Relaxed structures from a DFT study of N on O's site in amorphous In-Zn oxide (In:Zn = 2:1)

They can include metastable forms and reference structures, such as a clean host or a free molecule. Learned potentials proposed many of the starting structures, and made any amorphous part.

A periodic cell (In48NO95Zn24, charge -1), relaxed in HSE06:
168
Lattice="13.0111 0 0 0 13.0111 0 0 0 13.0111" pbc="T T T"
O 4.947 6.244 0.141
In 12.144 8.192 0.09
O 8.183 6.525 0.223
In 1.957 9.69 0.297
O 7.888 2.792 0.42
Zn 1.651 6.31 0.386
O 5.613 8.98 0.382
O 4.166 3.612 0.508
In 11.947 4.068 0.579
O 11.029 2.015 0.767
In 2.067 12.854 0.832
In 2.105 3.101 0.903
O 12.75 6.086 0.915
O 6.669 11.436 0.99
Zn 5.982 3.007 1.136
O 2.654 7.92 1.107
O 10.704 11.197 1.258
O 0.09 12.645 1.325
Zn 6.623 0.272 1.377
O 9.96 4.563 1.359
In 6.463 7.173 1.38
O 3.141 11.169 1.404
In 9.305 9.566 1.548
Zn 5.043 10.493 1.465
O 10.762 8.096 1.621
O 0.326 9.456 1.561
O 6.377 4.891 1.877
O 2.235 5.056 1.882
In 9.553 6.484 1.942
In 9.284 2.52 1.956
O 2.494 1.441 2.088
O 0.213 3.27 2.139
In 4.265 5.321 2.108
O 8.308 0.669 2.47
In 12.331 1.369 2.464
Zn 9.596 12.304 2.491
O 8.071 7.893 2.604
O 5.857 1.612 2.703
Zn 1.51 8.285 2.727
In 12.385 10.99 2.687
Zn 0.428 5.261 2.768
O 4.987 7.146 2.898
O 8.925 10.621 3.281
O 5.106 10.358 3.387
Zn 2.983 11.234 3.399
In 3.957 1.864 3.469
O 11.256 12.632 3.458
O 10.654 2.288 3.606
O 8.216 3.415 3.711
Zn 6.593 4.587 3.738
O 4.579 3.97 3.894
O 0.773 6.929 3.866
O 1.012 11.704 3.924
O 9.94 6.166 3.995
O 2.548 9.366 3.956
In 7.063 10.501 3.966
O 12.107 9.317 4.234
In 7.36 1.5 4.322
O 3.669 12.908 4.309
O 12.235 4.806 4.39
In 4.535 8.562 4.355
In 10.187 4.099 4.55
O 12.938 1.437 4.591
Zn 8.238 7.383 4.623
In 11.736 7.14 4.657
O 2.52 2.382 4.912
In 10.889 0.713 5.146
O 6.718 12.226 5.123
In 0.608 3.369 5.166
O 7.019 5.851 5.168
O 6.913 8.78 5.162
In 1.665 0.388 5.316
In 1.024 10.162 5.346
Zn 10.723 9.814 5.544
O 8.873 1.013 5.702
In 1.852 6.757 5.703
O 3.913 7.196 5.785
O 6.32 2.527 5.886
In 3.87 3.811 5.923
O 9.924 8.003 5.925
In 4.626 11.945 5.896
O 1.962 4.772 6.079
O 4.631 9.915 6.208
O 10.006 11.413 6.225
O 2.451 11.543 6.276
O 9.458 3.743 6.46
In 7.424 4.292 6.533
O 12.723 6.883 6.546
Zn 5.698 6.632 6.605
O 1.656 8.632 6.598
In 8.188 12.248 6.677
O 12.405 10.213 6.777
Zn 6.383 9.376 6.946
O 12.537 3.453 6.954
O 11.116 0.663 7.219
O 5.159 4.886 7.225
N 1.255 0.841 7.335
O 3.942 2.553 7.572
Zn 12.989 8.556 7.637
In 3.462 8.702 7.624
O 5.334 12.865 7.603
In 9.442 7.127 7.743
In 12.621 5.257 7.798
O 7.688 6.069 7.817
In 5.823 1.905 7.927
In 9.405 2.101 7.855
O 7.3 10.723 7.923
In 11.413 11.664 7.899
O 5.436 8.069 8.037
In 12.619 1.794 8.213
In 1.93 12.055 8.248
O 8.261 0.377 8.442
O 7.489 3.194 8.431
Zn 2.532 1.83 8.541
O 10.759 5.772 8.489
O 2.698 6.823 8.556
Zn 3.98 5.284 8.777
O 2.585 10.159 8.984
O 0.075 11.799 9.202
O 10.894 2.332 9.345
In 6.283 12.146 9.304
O 9.459 8.376 9.401
Zn 8.353 9.972 9.413
O 10.212 11.034 9.449
O 12.89 8.57 9.509
In 7.188 4.987 9.563
O 0.955 2.38 9.745
O 2.803 0.236 9.819
O 0.16 5.508 9.827
O 5.854 1.157 10
Zn 5.428 7.862 9.994
O 3.505 3.879 10.136
O 5.408 5.923 10.088
Zn 9.249 12.589 10.108
In 1.732 7.303 10.316
Zn 11.016 9.197 10.311
In 11.033 5.652 10.506
In 0.529 10.304 10.538
Zn 3.556 10.394 10.646
O 7.72 11.476 10.632
In 1.51 4.113 10.723
O 8.8 5.696 10.712
O 6.985 8.76 10.659
Zn 1.1 0.778 10.941
O 3.706 8.449 10.914
O 5.046 11.517 10.998
In 4.264 0.525 11.331
O 9.086 1.057 11.3
O 6.738 3.894 11.356
In 7.207 1.835 11.518
In 10.963 1.923 11.466
In 8.654 7.71 11.471
O 12.302 0.36 11.572
O 10.854 7.424 11.59
In 4.599 4.761 11.724
O 2.411 5.817 11.696
O 10.724 4.041 11.796
O 1.994 11.109 11.826
O 11.905 10.135 11.867
O 0.947 8.336 11.967
In 6.805 10.358 12.159
O 2.513 1.141 12.342
O 0.659 3.471 12.476
In 8.541 4.577 12.553
Zn 4.118 7.878 12.701
O 8.643 9.43 12.666
O 5.73 1.107 12.8
Zn 11.784 11.928 12.771
